Relaxed surfaces of Mn4MoC2 (P21)

Miller indices refer to the conventional cell with roughly a = 7.6 Å, b = 4.6 Å, c = 5.0 Å, beta = 109.0°. A slab's termination, or an adsorbate's site, needn't be the most stable one. Unless it was free, the lattice is the bulk crystal's, which may come from another functional.

A (210) slab (32 C, 64 Mn and 16 Mo atoms), relaxed in r2SCAN with the first 46 atoms held:
112
Lattice="4.9577 0 0 -0.013 23.3218 0 0 0 25.5499" pbc="T T F"
Mo 3.248 11.575 10.682
Mo 0.763 23.235 10.682
Mo 4.169 8.869 10.95
Mo 1.683 20.529 10.95
C 4.944 1.761 11.145
C 2.458 13.421 11.145
Mn 3.293 6.146 11.206
Mn 0.808 17.807 11.206
C 0.085 10.718 11.415
C 2.558 22.379 11.415
Mn 4.059 3.464 11.573
C 2.374 7.947 11.601
Mn 1.574 15.125 11.573
C 4.846 19.608 11.601
Mn 3.253 0.846 11.767
Mn 0.768 12.507 11.767
C 0.001 5.242 11.873
C 2.473 16.903 11.873
Mn 1.701 9.808 12.096
Mn 4.174 21.469 12.096
Mn 0.758 7.065 12.316
Mn 3.231 18.726 12.316
Mn 1.692 4.415 12.607
Mn 4.164 16.076 12.607
Mn 0.885 1.616 12.943
Mn 3.358 13.277 12.943
Mn 4.124 10.66 13.258
Mn 1.638 22.32 13.258
Mo 3.248 7.945 13.508
Mo 0.763 19.606 13.508
Mo 4.169 5.239 13.777
Mo 1.683 16.9 13.777
Mn 3.293 2.517 14.033
C 2.458 9.792 13.972
Mn 0.808 14.178 14.033
C 4.931 21.453 13.972
C 0.085 7.089 14.242
C 2.558 18.75 14.242
C 2.374 4.318 14.427
Mn 1.574 11.495 14.399
C 4.846 15.979 14.427
Mn 4.046 23.156 14.399
Mn 0.768 8.877 14.594
Mn 3.24 20.538 14.594
C 0.001 1.613 14.699
C 2.473 13.274 14.699
Mn 1.072 8.939 7.321
Mn 3.544 20.6 7.321
Mn 1.602 6.329 7.848
Mn 4.075 17.989 7.848
Mo 0.796 3.549 8.157
C 4.805 5.334 8.152
Mo 3.269 15.21 8.157
C 2.319 16.995 8.152
Mo 1.717 0.773 8.398
Mo 4.189 12.434 8.398
C 2.618 2.602 8.519
C 0.133 14.263 8.519
Mn 3.167 9.809 8.565
C 2.284 11.654 8.616
Mn 0.682 21.47 8.565
C 4.757 23.315 8.616
Mn 4.02 7.081 8.686
Mn 1.535 18.742 8.686
Mn 3.205 4.463 8.916
Mn 0.72 16.124 8.916
C 4.893 8.896 8.97
C 2.408 20.557 8.97
Mn 4.242 1.79 9.282
Mn 1.756 13.451 9.282
Mn 0.759 10.705 9.501
Mn 3.232 22.366 9.501
Mn 1.621 8.066 9.829
Mn 4.094 19.727 9.829
Mn 0.81 5.229 10.1
Mn 3.283 16.889 10.1
Mn 1.682 2.595 10.449
Mn 4.155 14.256 10.449
Mn 1.709 6.213 14.918
Mn 4.182 17.873 14.918
Mn 0.753 3.456 15.15
Mn 3.226 15.117 15.15
Mn 1.738 0.774 15.407
Mn 4.21 12.435 15.407
Mn 3.305 9.681 15.749
Mn 0.82 21.342 15.749
Mn 4.141 7.005 16.108
Mn 1.656 18.666 16.108
Mo 3.246 4.349 16.317
Mo 0.76 16.01 16.317
Mo 4.19 1.592 16.607
Mo 1.705 13.253 16.607
Mn 0.846 10.499 16.892
Mn 3.318 22.16 16.892
C 2.541 6.11 16.953
C 0.055 17.771 16.953
C 4.913 3.453 17.146
C 2.428 15.114 17.146
Mn 1.711 7.908 17.21
Mn 4.183 19.568 17.21
C 2.513 0.692 17.304
C 0.028 12.353 17.304
Mn 0.782 5.251 17.355
Mn 3.254 16.912 17.355
Mn 1.643 2.492 17.578
Mn 4.116 14.153 17.578
C 2.503 9.677 17.727
C 0.018 21.338 17.727
Mn 3.356 11.444 17.824
Mn 0.871 23.105 17.824
Mn 4.205 8.801 18.087
Mn 1.72 20.462 18.087

A (210) slab (32 C, 64 Mn and 16 Mo atoms, net moment 1.5 μB), relaxed in r2SCAN with the first 46 atoms held:
112
Lattice="4.9577 0 0 -0.013 23.3218 0 0 0 25.8857" pbc="T T F"
Mo 4.169 1.61 10.95
Mo 1.683 13.271 10.95
C 2.458 6.163 11.145
C 4.931 17.824 11.145
Mn 0.808 10.548 11.206
Mn 3.28 22.209 11.206
C 0.085 3.46 11.415
C 2.558 15.121 11.415
C 2.374 0.689 11.601
Mn 1.574 7.866 11.573
C 4.846 12.35 11.601
Mn 4.046 19.527 11.573
Mn 0.768 5.248 11.767
Mn 3.24 16.909 11.767
C 2.473 9.645 11.873
C -0.012 21.306 11.873
Mn 1.701 2.55 12.096
Mn 4.174 14.211 12.096
Mn 3.231 11.467 12.316
Mn 0.745 23.128 12.316
Mn 4.164 8.817 12.607
Mn 1.679 20.478 12.607
Mn 3.358 6.018 12.943
Mn 0.872 17.679 12.943
Mn 4.124 3.401 13.258
Mn 1.638 15.062 13.258
Mo 3.248 0.687 13.508
Mo 0.763 12.348 13.508
Mo 1.683 9.642 13.777
Mo 4.156 21.303 13.777
C 2.458 2.534 13.972
Mn 0.808 6.919 14.033
C 4.931 14.195 13.972
Mn 3.28 18.58 14.033
C 2.558 11.491 14.242
C 0.072 23.152 14.242
Mn 1.574 4.237 14.399
C 4.846 8.721 14.427
Mn 4.046 15.898 14.399
C 2.361 20.382 14.427
Mn 0.768 1.619 14.594
Mn 3.24 13.28 14.594
C 2.473 6.015 14.699
C 4.946 17.676 14.699
Mn 4.174 10.582 14.922
Mn 1.688 22.242 14.922
Mn 1.084 1.673 7.315
Mn 1.591 22.391 7.845
Mn 4.156 10.809 7.907
Mo 3.288 7.994 8.142
C 2.352 9.798 8.145
Mo 0.782 19.615 8.157
C 4.791 21.402 8.152
Mo 4.201 5.179 8.381
Mo 1.672 16.84 8.379
C 0.126 7.027 8.504
C 2.599 18.677 8.512
Mn 3.183 2.547 8.559
C 2.298 4.398 8.576
Mn 0.754 14.14 8.572
C 4.764 16.019 8.567
Mn 4.009 23.147 8.685
Mn 1.614 11.486 8.763
Mn 0.741 8.891 8.922
Mn 3.191 20.533 8.916
C 4.909 1.638 8.972
C 2.522 13.245 8.951
Mn 1.766 6.223 9.254
Mn 4.22 17.851 9.27
Mn 3.253 15.088 9.446
Mn 0.793 3.45 9.491
Mn 1.626 0.804 9.826
Mn 4.118 12.469 9.801
Mn 3.282 9.644 10.104
Mn 0.797 21.292 10.1
Mn 4.156 7.021 10.436
Mn 1.675 18.666 10.449
Mo 3.294 4.36 10.63
Mo 0.813 16.01 10.63
Mn 0.739 19.517 15.141
Mn 3.226 7.858 15.155
Mn 4.199 5.173 15.402
Mn 1.734 16.84 15.409
Mn 3.305 2.408 15.767
Mn 0.82 14.086 15.753
Mn 1.658 11.404 16.11
Mn 4.104 23.099 16.073
Mo 0.758 8.747 16.32
Mo 3.254 20.399 16.348
Mo 1.686 6 16.609
Mo 4.204 17.643 16.607
C 2.429 22.245 16.81
Mn 0.805 3.242 16.88
Mn 3.327 14.904 16.897
C 0.051 10.506 16.953
C -0.008 19.492 17.11
C 2.415 7.856 17.16
Mn 4.187 12.307 17.208
Mn 1.645 0.67 17.312
C 0.012 5.101 17.307
C 2.509 16.746 17.3
Mn 3.251 9.651 17.365
Mn 0.769 21.277 17.383
Mn 4.098 6.892 17.579
Mn 1.693 18.569 17.578
C 2.481 2.436 17.711
C 0.023 14.079 17.729
Mn 3.323 4.201 17.808
Mn 0.88 15.845 17.845
Mn 1.727 13.204 18.087
Mn 4.119 1.525 18.18
Mn 3.397 22.205 18.58

A (11-1) slab (32 C, 64 Mn and 16 Mo atoms), relaxed in r2SCAN with the first 44 atoms held:
112
Lattice="6.763 0 0 -3.1383 14.7192 0 0 0 27.8295" pbc="T T F"
C 2.065 6.807 11.57
C -2.886 14.166 11.57
Mn 0.047 3.83 11.935
Mn 4.049 6.849 11.878
Mn 1.859 11.189 11.935
Mn -0.901 14.208 11.878
C 5.525 5.414 11.97
C 0.574 12.773 11.97
C 2.004 3.869 12.2
C 3.816 11.229 12.2
C 5.462 2.476 12.601
Mo 4.086 4.011 12.572
C 0.512 9.836 12.601
Mo -0.865 11.37 12.572
Mn 0.083 1.085 12.732
Mn 1.895 8.445 12.732
Mn 3.974 1.247 13.179
Mn -0.977 8.606 13.179
Mo 1.847 5.665 13.273
Mo 3.659 13.025 13.273
Mn -0.826 5.833 13.856
Mn 0.986 13.193 13.856
Mn 1.876 2.829 13.974
Mn 3.689 10.188 13.974
Mn 1.897 0.071 14.537
Mn 5.951 2.993 14.493
Mn 3.709 7.43 14.537
Mn 1 10.353 14.493
C 3.887 0.218 14.853
C -1.064 7.577 14.853
Mn 5.871 0.26 15.161
Mn 3.681 4.6 15.218
Mn 0.92 7.619 15.161
Mn -1.269 11.96 15.218
C 2.396 6.184 15.253
C -2.554 13.544 15.253
C 5.638 4.64 15.483
C 0.688 11.999 15.483
C 2.334 3.247 15.884
Mo 0.957 4.781 15.855
C 4.146 10.606 15.884
Mo 2.769 12.141 15.855
Mn 3.717 1.856 16.015
Mn -1.233 9.215 16.015
Mn 5.459 4.367 7.316
Mn 0.509 11.727 7.316
Mn 5.383 1.308 8.076
Mn 3.191 5.89 8.106
Mn 0.432 8.668 8.076
Mn -1.76 13.249 8.106
C 5.214 6.142 8.215
C 0.263 13.502 8.215
C 1.728 4.562 8.526
C 3.54 11.922 8.526
Mn 3.168 3.098 8.704
Mn 0.406 6.074 8.749
Mn -1.782 10.458 8.704
Mn 2.218 13.433 8.749
C 5.151 3.115 8.911
C 0.2 10.475 8.911
C 1.872 1.704 9.291
Mo 0.479 3.203 9.294
C 3.684 9.063 9.291
Mo 2.291 10.563 9.294
Mn 3.181 0.316 9.43
Mn 4.994 7.676 9.43
Mn 0.42 0.489 9.923
Mn 2.233 7.849 9.923
Mo 4.999 4.93 10.006
Mo 0.048 12.289 10.006
Mn 2.302 5.041 10.56
Mn 4.114 12.401 10.56
Mn 4.98 2.068 10.702
Mn 0.029 9.427 10.702
Mn 2.314 2.204 11.234
Mn 4.126 9.564 11.234
Mn 0.07 6.693 11.284
Mn 1.882 14.053 11.284
Mn 0.843 1.984 16.406
Mn 2.656 9.344 16.406
Mo -1.26 6.421 16.596
Mo 0.552 13.781 16.596
Mn 2.807 6.539 17.149
Mn -2.144 13.898 17.149
Mn 5.457 3.621 17.241
Mn 0.506 10.981 17.241
Mn 5.504 0.818 17.813
Mn 2.793 3.858 17.751
Mn 0.554 8.178 17.813
Mn -2.158 11.218 17.751
C 0.774 0.98 18.068
C 2.586 8.34 18.068
Mn 2.767 1.037 18.526
Mn 0.536 5.418 18.544
Mn 4.58 8.397 18.526
Mn 2.348 12.777 18.544
C -0.701 6.997 18.679
C 1.111 14.357 18.679
Mn 0.47 2.667 19.038
C 2.492 5.443 18.999
Mn 2.282 10.027 19.038
C -2.459 12.802 18.999
Mo 4.638 5.581 19.086
Mo -0.312 12.941 19.086
C -0.75 4.117 19.328
C 1.062 11.476 19.328
Mn 4.613 2.673 19.658
Mo 2.294 7.302 19.673
Mn -0.338 10.032 19.658
Mo -2.656 14.662 19.673
Mn 2.309 3.806 20.289
Mn 4.122 11.166 20.289

A (011) slab (32 C, 64 Mn and 16 Mo atoms), relaxed in r2SCAN with the first 44 atoms held:
112
Lattice="6.763 0 0 3.1193 14.7232 0 0 0 27.8073" pbc="T T F"
Mn 3.681 0.893 11.938
Mn 5.786 5.388 11.9
C 7.275 6.746 11.931
Mn 1.859 8.255 11.938
Mn 3.964 12.749 11.9
C 5.453 14.108 11.931
C 5.638 0.811 12.192
C 3.816 8.172 12.192
Mo 0.957 0.771 12.589
Mn 3.709 3.73 12.591
Mo 5.898 8.133 12.589
Mn 8.65 11.091 12.591
C 2.396 2.295 12.675
C 7.337 9.657 12.675
C 5.699 3.721 12.939
C 3.877 11.082 12.939
Mn 0.92 3.621 13.233
Mn 5.862 10.982 13.233
Mn 3.689 6.45 13.316
Mn 8.63 13.812 13.316
Mn 7.763 6.366 13.854
Mn 5.941 13.727 13.854
Mo 5.481 1.94 13.953
Mo 3.659 9.301 13.953
Mn 2.808 1.83 14.55
Mn 7.749 9.192 14.55
Mn 5.53 4.669 14.709
Mn 3.708 12.031 14.709
Mn 0.552 0.119 15.22
Mn 2.658 4.614 15.181
C 4.146 5.972 15.212
Mn 5.494 7.481 15.22
Mn 7.599 11.975 15.181
C 9.087 13.334 15.212
C 2.51 0.036 15.474
C 7.451 7.398 15.474
Mn 7.343 2.955 15.873
Mo 2.769 7.359 15.871
Mn 5.521 10.317 15.873
Mo 7.711 14.72 15.871
C 6.03 1.521 15.957
C 4.209 8.883 15.957
C 2.571 2.946 16.221
C 7.512 10.308 16.221
Mn 2.216 0.423 7.365
Mn 7.157 7.785 7.365
Mn 2.288 3.364 7.917
Mn 7.229 10.726 7.917
Mn 5.077 6.261 8.256
Mn 3.256 13.623 8.256
C 5.478 0.168 8.599
Mn 2.195 6.184 8.634
C 3.657 7.529 8.599
Mn 7.137 13.546 8.634
Mn 6.8 1.641 8.699
Mn 4.978 9.002 8.699
C 2.023 1.585 8.922
C 6.965 8.947 8.922
Mo 4.119 1.514 9.305
C 5.426 3.037 9.255
Mn 6.81 4.46 9.317
Mo 2.297 8.876 9.305
C 3.604 10.399 9.255
Mn 4.988 11.822 9.317
C 2.079 4.494 9.619
C 7.02 11.856 9.619
Mn 4.061 4.387 9.905
Mn 9.003 11.749 9.905
Mn 6.811 7.243 10.067
Mn 4.989 14.605 10.067
Mn 4.101 7.128 10.602
Mn 9.042 14.489 10.602
Mo 1.869 2.732 10.673
Mo 6.81 10.094 10.673
Mn 5.936 2.595 11.238
Mn 4.114 9.957 11.238
Mn 1.897 5.442 11.409
Mn 6.839 12.803 11.409
Mn 4.555 2.861 16.527
Mn 2.733 10.222 16.527
Mn 7.288 5.672 16.622
Mn 5.466 13.033 16.622
Mo 2.379 1.146 17.232
Mn 4.618 5.635 17.164
Mo 7.32 8.507 17.232
Mn 2.796 12.996 17.164
Mn 6.418 1.05 17.827
Mn 4.597 8.411 17.827
Mn 2.279 3.913 17.951
Mn 7.22 11.274 17.951
Mn 6.348 3.839 18.541
Mn 2.34 6.719 18.542
Mn 4.526 11.201 18.541
Mn 7.281 14.081 18.542
C 7.804 5.205 18.707
C 5.982 12.566 18.707
C 4.31 6.563 18.891
C 9.251 13.925 18.891
Mn 4.23 2.155 19.057
Mo 6.446 6.659 19.119
Mn 2.408 9.517 19.057
Mo 4.624 14.021 19.119
C 2.95 0.745 19.337
C 7.892 8.106 19.337
Mn 4.066 4.658 19.643
Mn 9.007 12.019 19.643
Mn 1.43 2.058 19.702
C 6.13 2.245 19.687
Mn 6.371 9.42 19.702
C 4.308 9.607 19.687
Mo 5.99 0.47 20.38
Mo 4.168 7.831 20.38

A (21-1) slab (32 C, 64 Mn and 16 Mo atoms), relaxed in r2SCAN with the first 44 atoms held:
112
Lattice="6.763 0 0 -2.6328 17.5357 0 0 0 25.5284" pbc="T T F"
Mn 2.317 3.267 10.535
Mn 1 12.035 10.535
C 2.004 5.165 10.837
C 0.688 13.933 10.837
Mo 4.086 5.435 11.129
Mo 2.769 14.203 11.129
Mo 1.847 7.232 11.159
Mo 0.53 16 11.159
Mn -0.826 7.606 11.637
Mn -2.143 16.374 11.637
Mn 5.025 0.574 11.671
C 5.462 4.024 11.731
Mn 3.709 9.342 11.671
C 4.146 12.791 11.731
C 0.253 0.829 11.909
C -1.064 9.597 11.909
Mn 2.237 0.983 12.179
Mn 0.92 9.751 12.179
Mn 0.083 2.783 12.372
Mn -1.233 11.55 12.372
Mn 3.974 3.1 12.727
Mn 2.658 11.868 12.727
C 2.396 8.454 12.801
C 1.08 17.222 12.801
Mn 1.876 4.864 12.871
Mn 0.56 13.632 12.871
Mn 5.951 5.211 13.291
Mn 4.634 13.979 13.291
Mn 3.681 6.973 13.362
Mn 2.365 15.741 13.362
C 5.638 7.108 13.592
C 4.322 15.876 13.592
Mo 0.034 0.408 13.915
Mo 0.957 7.379 13.885
Mo -1.282 9.175 13.915
Mo -0.359 16.147 13.885
Mn 4.125 0.782 14.392
Mn 1.897 2.518 14.427
Mn 2.808 9.55 14.392
Mn 0.58 11.286 14.427
C 2.334 5.967 14.486
C 1.017 14.735 14.486
C 3.887 2.772 14.664
C 2.571 11.54 14.664
Mn 1.479 0.765 7.406
Mn 0.162 9.533 7.406
Mn 3.448 2.766 7.836
C 2.702 4.483 7.777
Mn 2.132 11.534 7.836
C 1.386 13.251 7.777
Mn 5.578 1.18 7.891
Mn 4.261 9.948 7.891
C 5.417 3.246 7.98
C 4.101 12.014 7.98
Mo 0.764 3.528 8.292
Mo -0.552 12.296 8.292
Mo 4.641 5.065 8.419
Mo 3.324 13.833 8.419
Mn 0.038 7.355 8.89
Mn -1.278 16.123 8.89
C 1.966 2.062 8.95
Mn 2.218 5.805 9.016
C 2.011 7.678 9.021
C 0.649 10.829 8.95
Mn 0.902 14.573 9.016
C 0.695 16.446 9.021
Mn 4.009 7.822 9.508
Mn 2.693 16.59 9.508
Mn 3.273 0.774 9.568
Mn 1.957 9.542 9.568
C 5.441 6.457 9.948
C 4.125 15.225 9.948
Mn 0.47 1.18 10.003
Mn -0.847 9.947 10.003
Mn 5.129 2.914 10.061
Mn 3.812 11.682 10.061
Mn 0.037 5.022 10.522
Mn -1.28 13.79 10.522
Mn 5.88 2.919 14.931
Mn 4.563 11.687 14.931
Mn 3.735 4.744 15.105
Mn 2.418 13.512 15.105
Mn 0.84 5.015 15.489
Mn -0.476 13.783 15.489
C 0.597 1.618 15.57
Mn 5.466 6.831 15.601
C -0.719 10.386 15.57
Mn 4.149 15.599 15.601
Mn 2.717 7.237 16.06
Mn 1.4 16.005 16.06
Mn 1.864 0.17 16.197
Mn 0.548 8.938 16.197
C 3.813 0.361 16.56
Mo 5.907 0.516 16.58
Mo 3.61 2.361 16.581
C 2.497 9.128 16.56
Mo 4.59 9.284 16.58
Mo 2.293 11.129 16.581
Mn 1.051 2.773 17.104
Mn -0.266 11.541 17.104
Mn 5.487 4.375 17.277
Mn 4.171 13.143 17.277
C -0.793 8.032 17.356
C -2.109 16.8 17.356
C 0.71 4.603 17.537
Mn 2.749 4.941 17.535
C -0.606 13.371 17.537
Mn 1.433 13.709 17.535
Mn 0.402 6.525 17.746
Mn -0.914 15.293 17.746
Mn 4.5 6.832 18.082
Mn 3.184 15.6 18.082
